Relaxed structures from a DFT study of Al on Si's site next to Al on Si's site in Si2N2O (Cmc21)

They can include metastable forms, forms that only their symmetry keeps from distorting, and reference structures, such as a clean host or a free molecule. Many lattices were held, and may come from another functional. Learned potentials proposed many of the starting structures, and made any amorphous part.

A supercell with the defect (2 Al, 32 N, 16 O and 30 Si atoms, charge -1, net moment 1 μB), relaxed in r2SCAN:
80
Lattice="8.8847 5.501 0 4.4423 -8.2515 4.8559 4.4423 2.7505 -9.7118" pbc="T T T"
Si 7.324 -0.827 -7.27
Si 6.005 1.918 -7.274
Si 11.75 1.907 -7.314
Si 10.463 4.663 -7.292
O 4.445 1.584 -6.973
O 8.893 4.34 -7.015
N 10.79 0.696 -6.651
N 10.825 6.183 -6.55
N 6.917 0.672 -6.525
N 6.382 3.421 -6.509
N 11.401 3.428 -6.539
N 15.283 3.421 -6.533
Si 6.022 -1.922 -4.864
Al 11.843 -1.927 -4.895
Si 16.218 0.832 -4.859
Al 10.357 0.939 -4.902
Si 11.791 3.58 -4.86
Si 10.472 6.316 -4.874
Si 7.244 0.86 -4.84
Si 5.969 3.583 -4.849
O 8.891 -4.283 -4.626
O 13.354 3.982 -4.649
O 13.445 -1.48 -4.521
O 8.737 1.306 -4.539
N 11.398 -3.501 -4.076
N 6.363 -3.444 -4.112
N 6.95 -0.687 -4.11
N 15.946 -0.696 -4.116
N 6.232 2.054 -4.104
N 11.473 2.111 -4.069
N 10.838 4.814 -4.11
N 10.793 -0.66 -4.033
Si 6.013 -3.576 -2.431
Si 11.756 -3.599 -2.429
Si 7.307 -0.816 -2.44
Si 10.455 -0.829 -2.361
Si 16.218 -0.83 -2.43
Si 5.97 1.923 -2.414
Si 11.776 1.94 -2.421
Si 10.461 4.67 -2.435
O 8.879 -1.166 -2.169
O 8.888 4.33 -2.192
O 4.413 1.57 -2.118
O 13.34 1.595 -2.12
N 6.955 -4.817 -1.701
N 6.372 -2.053 -1.697
N 1.924 0.682 -1.684
N 6.946 0.696 -1.691
N 10.857 0.685 -1.651
N 6.39 3.423 -1.668
N 11.382 3.439 -1.655
N 11.384 -2.085 -1.649
Si 7.294 -4.669 -0.02
Si 2.864 -1.913 0.011
Si 5.999 -1.911 -0.019
Si 11.768 -1.941 0.016
Si 1.573 0.828 0.003
Si 7.332 0.83 -0.018
Si 10.483 0.832 0.016
Si 6.061 3.597 0.019
O 8.852 -4.262 0.225
O 4.432 -1.539 0.241
O 8.907 1.163 0.235
O 13.34 -1.61 0.254
N 6.979 -6.207 0.71
N 6.31 -3.451 0.68
N 6.973 -0.685 0.71
N 6.408 2.062 0.75
N 11.378 -3.45 0.763
N 1.889 -0.707 0.754
N 10.843 -0.688 0.759
N 11.409 2.069 0.765
Si 7.294 -6.32 2.407
Si 6.014 -3.571 2.381
Si 11.757 -3.595 2.432
Si 10.461 -0.837 2.43
O 4.442 -3.916 2.689
O 8.89 -1.155 2.658
N 6.951 -4.805 3.065
N 11.391 -2.079 3.182

A supercell with the defect (2 Al, 32 N, 16 O and 30 Si atoms, charge -1, net moment 1 μB), relaxed in HSE06:
80
Lattice="8.8847 5.501 0 4.4423 -8.2515 4.8559 4.4423 2.7505 -9.7118" pbc="T T T"
Si 7.322 -0.824 -7.268
Si 6.006 1.92 -7.272
Si 11.75 1.912 -7.314
Si 10.463 4.665 -7.29
O 4.445 1.603 -6.982
O 8.892 4.358 -7.023
N 10.808 0.69 -6.648
N 6.904 0.669 -6.519
N 6.394 3.417 -6.503
N 11.386 3.423 -6.533
N 15.297 3.417 -6.528
N 10.836 6.179 -6.546
Si 6.023 -1.924 -4.864
Al 11.845 -1.944 -4.901
Si 16.216 0.831 -4.857
Al 10.361 0.949 -4.908
Si 11.788 3.579 -4.857
Si 10.474 6.313 -4.873
Si 7.24 0.858 -4.839
Si 5.971 3.581 -4.848
O 13.353 3.966 -4.661
O 8.891 -4.301 -4.637
O 13.444 -1.492 -4.526
O 8.737 1.283 -4.546
N 11.387 -3.502 -4.071
N 6.373 -3.44 -4.107
N 6.935 -0.683 -4.105
N 15.935 -0.692 -4.111
N 6.243 2.059 -4.098
N 11.468 2.114 -4.065
N 10.848 4.818 -4.105
N 10.802 -0.658 -4.028
Si 6.016 -3.573 -2.429
Si 11.753 -3.599 -2.429
Si 7.304 -0.812 -2.44
Si 16.215 -0.828 -2.428
Si 5.971 1.926 -2.412
Si 11.775 1.946 -2.42
Si 10.461 4.672 -2.434
Si 10.455 -0.828 -2.347
O 8.88 -1.148 -2.189
O 8.886 4.346 -2.205
O 4.412 1.586 -2.128
O 13.341 1.616 -2.127
N 6.943 -4.82 -1.696
N 6.385 -2.056 -1.692
N 1.934 0.676 -1.68
N 6.937 0.693 -1.687
N 6.399 3.42 -1.663
N 11.374 -2.089 -1.643
N 10.871 0.682 -1.647
N 11.369 3.436 -1.65
Si 7.292 -4.671 -0.019
Si 2.861 -1.914 0.014
Si 6.001 -1.912 -0.019
Si 11.767 -1.945 0.018
Si 1.577 0.825 0.005
Si 7.331 0.83 -0.017
Si 10.488 0.831 0.018
Si 6.062 3.596 0.022
O 8.852 -4.278 0.216
O 4.432 -1.556 0.231
O 13.341 -1.627 0.244
O 8.908 1.144 0.222
N 6.969 -6.204 0.713
N 6.321 -3.448 0.683
N 6.961 -0.68 0.714
N 11.366 -3.446 0.769
N 1.898 -0.706 0.76
N 10.856 -0.685 0.762
N 6.419 2.065 0.755
N 11.399 2.072 0.77
Si 7.29 -6.321 2.406
Si 6.017 -3.57 2.379
Si 11.753 -3.593 2.434
Si 10.465 -0.834 2.431
O 8.892 -1.133 2.644
O 4.442 -3.894 2.68
N 6.936 -4.812 3.066
N 11.38 -2.082 3.187

A supercell with the defect (2 Al, 32 N, 16 O and 30 Si atoms, charge -1, net moment 1 μB), relaxed in PBEsol:
80
Lattice="8.8847 5.501 0 4.4423 -8.2515 4.8559 4.4423 2.7505 -9.7118" pbc="T T T"
Si 7.328 -0.835 -7.274
Si 6.001 1.909 -7.276
Si 11.751 1.902 -7.314
Si 10.461 4.659 -7.298
O 4.446 1.545 -6.955
O 8.895 4.301 -7.002
N 10.761 0.703 -6.659
N 11.424 3.435 -6.55
N 10.807 6.187 -6.56
N 6.937 0.674 -6.532
N 6.366 3.423 -6.519
N 15.264 3.423 -6.541
Si 6.025 -1.912 -4.864
Al 11.834 -1.887 -4.881
Si 16.223 0.838 -4.862
Al 10.345 0.916 -4.889
Si 5.963 3.588 -4.851
Si 11.802 3.588 -4.866
Si 10.465 6.323 -4.878
Si 7.257 0.872 -4.84
O 8.893 -4.248 -4.61
O 13.359 4.019 -4.626
O 13.448 -1.459 -4.505
O 8.735 1.379 -4.525
N 11.417 -3.501 -4.088
N 6.983 -0.688 -4.118
N 15.968 -0.701 -4.127
N 6.205 2.047 -4.116
N 11.478 2.112 -4.08
N 15.235 2.055 -4.121
N 10.827 4.812 -4.119
N 10.759 -0.669 -4.047
Si 6.008 -3.582 -2.434
Si 11.763 -3.603 -2.428
Si 7.32 -0.823 -2.437
Si 10.446 -0.837 -2.394
Si 16.223 -0.836 -2.434
Si 5.967 1.917 -2.418
Si 11.778 1.922 -2.424
Si 10.461 4.661 -2.439
O 8.892 4.3 -2.174
O 8.876 -1.197 -2.104
O 4.415 1.539 -2.095
O 13.34 1.553 -2.11
N 6.974 -4.814 -1.71
N 11.396 -2.085 -1.66
N 6.348 -2.049 -1.708
N 1.915 0.683 -1.691
N 6.961 0.699 -1.7
N 10.837 0.683 -1.66
N 6.378 3.425 -1.679
N 11.4 3.437 -1.665
Si 7.299 -4.664 -0.022
Si 2.87 -1.911 0.008
Si 5.993 -1.907 -0.022
Si 11.768 -1.935 0.009
Si 1.568 0.833 0
Si 7.338 0.834 -0.023
Si 10.475 0.833 0.009
Si 6.059 3.6 0.014
O 8.851 -4.225 0.245
O 13.338 -1.578 0.274
O 4.432 -1.506 0.263
O 8.905 1.198 0.261
N 6.997 -6.211 0.703
N 6.29 -3.457 0.672
N 1.875 -0.709 0.745
N 6.989 -0.69 0.703
N 6.396 2.059 0.739
N 11.395 -3.454 0.753
N 10.825 -0.692 0.752
N 11.423 2.065 0.756
Si 7.304 -6.324 2.406
Si 6.005 -3.574 2.379
Si 11.763 -3.599 2.427
Si 10.454 -0.844 2.428
O 4.442 -3.958 2.704
O 8.886 -1.194 2.682
N 6.971 -4.798 3.059
N 11.408 -2.076 3.173

A supercell with the defect (2 Al, 32 N, 16 O and 30 Si atoms, charge -1, net moment 1 μB), relaxed in RPBE:
80
Lattice="8.8847 5.501 0 4.4423 -8.2515 4.8559 4.4423 2.7505 -9.7118" pbc="T T T"
Si 7.336 -0.845 -7.274
Si 5.995 1.898 -7.278
Si 11.755 1.89 -7.315
Si 10.455 4.649 -7.297
O 8.895 4.252 -6.983
O 4.447 1.49 -6.942
N 10.731 0.708 -6.669
N 11.449 3.437 -6.558
N 10.783 6.191 -6.568
N 6.968 0.679 -6.54
N 6.338 3.426 -6.528
N 15.236 3.428 -6.55
Si 6.018 -1.903 -4.865
Al 11.849 -1.881 -4.885
Si 16.231 0.847 -4.862
Al 10.335 0.936 -4.893
Si 5.956 3.595 -4.851
Si 11.809 3.595 -4.865
Si 10.459 6.331 -4.878
Si 7.266 0.884 -4.84
O 8.894 -4.196 -4.59
O 13.359 4.068 -4.607
O 13.451 -1.396 -4.49
O 8.733 1.43 -4.508
N 11.445 -3.506 -4.097
N 7.01 -0.691 -4.128
N 10.738 -0.672 -4.055
N 15.997 -0.706 -4.136
N 6.179 2.042 -4.123
N 11.507 2.103 -4.09
N 15.211 2.051 -4.129
N 10.801 4.806 -4.128
Si 6.002 -3.592 -2.436
Si 11.768 -3.615 -2.43
Si 7.323 -0.831 -2.439
Si 10.439 -0.847 -2.389
Si 16.231 -0.846 -2.435
Si 5.958 1.908 -2.419
Si 11.786 1.915 -2.427
Si 10.453 4.653 -2.44
O 8.891 4.247 -2.158
O 8.874 -1.249 -2.1
O 4.413 1.489 -2.08
O 13.341 1.501 -2.095
N 7.002 -4.809 -1.718
N 11.422 -2.082 -1.67
N 6.322 -2.045 -1.717
N 1.886 0.69 -1.701
N 6.984 0.704 -1.709
N 10.811 0.688 -1.67
N 6.349 3.431 -1.686
N 11.427 3.443 -1.674
Si 7.304 -4.654 -0.022
Si 2.876 -1.9 0.007
Si 5.987 -1.898 -0.023
Si 11.774 -1.927 0.008
Si 1.563 0.843 -0.001
Si 7.341 0.844 -0.023
Si 10.468 0.844 0.008
Si 6.05 3.614 0.015
O 8.85 -4.179 0.262
O 4.432 -1.456 0.278
O 13.338 -1.528 0.29
O 8.903 1.25 0.276
N 7.019 -6.214 0.695
N 6.264 -3.461 0.663
N 11.418 -3.459 0.744
N 1.85 -0.712 0.736
N 7.014 -0.695 0.694
N 10.798 -0.696 0.742
N 6.365 2.056 0.731
N 11.449 2.062 0.747
Si 7.308 -6.33 2.405
Si 6 -3.584 2.378
Si 11.768 -3.609 2.427
Si 10.446 -0.854 2.427
O 4.443 -4.012 2.723
O 8.885 -1.25 2.698
N 7.002 -4.79 3.049
N 11.435 -2.071 3.165

A supercell with the defect (2 Al, 64 N, 32 O and 62 Si atoms, charge -1, net moment 1 μB), relaxed in r2SCAN:
160
Lattice="4.4423 8.2515 -9.7118 -4.4423 -8.2515 -9.7118 -13.327 -2.7505 0" pbc="T T T"
N -1.934 -0.709 -18.673
Si -11.746 -3.584 -16.997
Si -10.467 -0.824 -16.996
Si -7.327 -0.825 -17
Si -1.566 -0.844 -16.999
O -13.32 -3.919 -16.749
O -8.897 -1.159 -16.744
N -6.386 -2.066 -16.267
N -6.961 0.696 -16.267
N -11.395 -2.064 -16.243
N -2.508 -2.071 -16.243
N -1.936 0.669 -16.245
Si -10.451 -4.666 -14.552
Si -7.313 -4.687 -14.582
Si -11.753 -1.917 -14.567
Si -6.026 -1.931 -14.587
Si -2.883 -1.922 -14.568
Si -10.455 0.835 -14.573
Si -7.317 0.834 -14.585
Si -1.571 0.821 -14.57
O -8.878 -4.348 -14.299
O -4.453 -1.582 -14.335
O -8.888 1.19 -14.337
O 0 1.153 -14.315
N -6.358 -3.465 -13.862
N -6.99 -0.701 -13.885
N -6.359 2.07 -13.852
N -10.829 -6.175 -13.796
N -11.378 -3.424 -13.807
N -2.508 -3.431 -13.811
N -10.827 -0.675 -13.817
N -1.943 -0.688 -13.814
N -2.497 2.059 -13.811
Si -6.026 -3.571 -12.17
Si -7.312 -0.823 -12.188
Si -6.021 1.905 -12.164
Si -10.452 -6.33 -12.129
Si -7.309 -6.334 -12.143
Si -11.752 -3.575 -12.137
Si -2.883 -3.577 -12.133
Si -10.455 -0.823 -12.139
Si -1.57 -0.837 -12.14
Si -2.871 1.911 -12.138
Si -1.576 4.668 -12.136
Si 1.565 4.673 -12.145
O -8.882 -6.673 -11.89
O -13.322 -3.912 -11.899
O -4.45 -3.922 -11.901
O -8.893 -1.162 -11.905
O -4.44 1.595 -11.904
O -0.006 4.358 -11.889
N -6.381 -2.062 -11.504
N -6.981 0.694 -11.504
N -15.275 -7.57 -11.385
N -11.387 -7.571 -11.383
N -10.826 -4.818 -11.383
N -6.943 -4.827 -11.396
N -11.387 -2.067 -11.385
N -2.484 -2.076 -11.379
N -10.864 0.674 -11.385
N -1.936 0.674 -11.384
N -6.362 3.431 -11.387
N -2.483 3.417 -11.385
N 1.938 6.181 -11.386
Al -5.932 -1.925 -9.753
Al -7.411 0.947 -9.756
Si -16.199 -10.178 -9.712
Si -14.903 -7.42 -9.712
Si -11.762 -7.424 -9.711
Si -6.019 -7.443 -9.713
Si -10.456 -4.67 -9.712
Si -7.306 -4.687 -9.71
Si -11.758 -1.913 -9.715
Si -2.826 -1.895 -9.693
Si -1.553 0.832 -9.713
Si -10.529 0.858 -9.701
Si -5.967 3.59 -9.707
Si -2.851 3.58 -9.714
Si -1.578 6.335 -9.713
Si 1.536 6.334 -9.715
O -13.331 -7.086 -9.47
O -4.447 -7.107 -9.459
O -8.887 -4.355 -9.468
O 0.007 1.219 -9.479
O -4.402 3.995 -9.493
O -0.022 6.745 -9.494
O -4.329 -1.473 -9.383
O -9.036 1.301 -9.396
N -15.275 -8.931 -8.96
N -11.415 -8.942 -8.965
N -10.826 -6.185 -8.963
N -6.97 -6.223 -8.967
N -11.398 -3.43 -8.961
N -2.49 -3.429 -8.954
N -10.838 -0.678 -8.956
N -1.821 -0.692 -8.962
N -2.519 2.055 -8.962
N -6.924 4.825 -8.956
N -1.891 4.806 -8.966
N 1.788 4.805 -8.965
N -6.384 -3.5 -8.935
N -6.977 -0.654 -8.888
N -6.294 2.12 -8.92
Si -10.45 -6.328 -7.291
Si -7.313 -6.343 -7.286
Si -11.739 -3.573 -7.281
Si -6.023 -3.591 -7.29
Si -2.875 -3.567 -7.286
Si -10.465 -0.813 -7.289
Si -1.532 -0.829 -7.279
Si -5.991 1.939 -7.272
Si -2.875 1.909 -7.283
Si -1.576 4.668 -7.281
Si 1.534 4.672 -7.275
Si -7.32 -0.821 -7.216
O -8.885 -6.678 -7.03
O -13.297 -3.92 -6.982
O -4.442 -3.888 -7.006
O -8.894 -1.162 -7.03
O -4.431 1.571 -6.969
O -0.021 4.327 -6.954
N -15.275 -7.565 -6.533
N -10.789 -4.804 -6.547
N -6.934 -4.841 -6.518
N -11.383 -2.059 -6.529
N -6.397 -2.08 -6.504
N -2.485 -2.059 -6.533
N -10.832 0.693 -6.531
N -6.928 0.695 -6.502
N -1.914 0.685 -6.536
N -6.373 3.445 -6.506
N -2.525 3.43 -6.549
Si -10.437 -4.67 -4.867
Si -7.304 -4.682 -4.852
Si -11.75 -1.924 -4.854
Si -2.865 -1.92 -4.862
Si -10.461 0.835 -4.855
Si -1.563 0.823 -4.857
Si -6.007 -1.928 -4.842
Si -7.308 0.837 -4.837
O -8.869 -4.326 -4.603
O -4.437 -1.584 -4.605
O -8.886 1.159 -4.602
O 0.006 1.157 -4.598
N -11.374 -3.435 -4.106
N -6.376 -3.44 -4.095
N -2.508 -3.432 -4.107
N -10.825 -0.679 -4.103
N -6.942 -0.683 -4.092
N -1.931 -0.688 -4.104
N -2.506 2.053 -4.11
Si -11.742 -3.591 -2.427
Si -10.465 -0.826 -2.426
Si -7.32 -0.83 -2.422
Si -1.564 -0.839 -2.428
O -13.318 -3.92 -2.187
O -8.893 -1.155 -2.177
N -11.392 -2.07 -1.676
N -6.402 -2.076 -1.671
N -1.937 0.672 -1.679
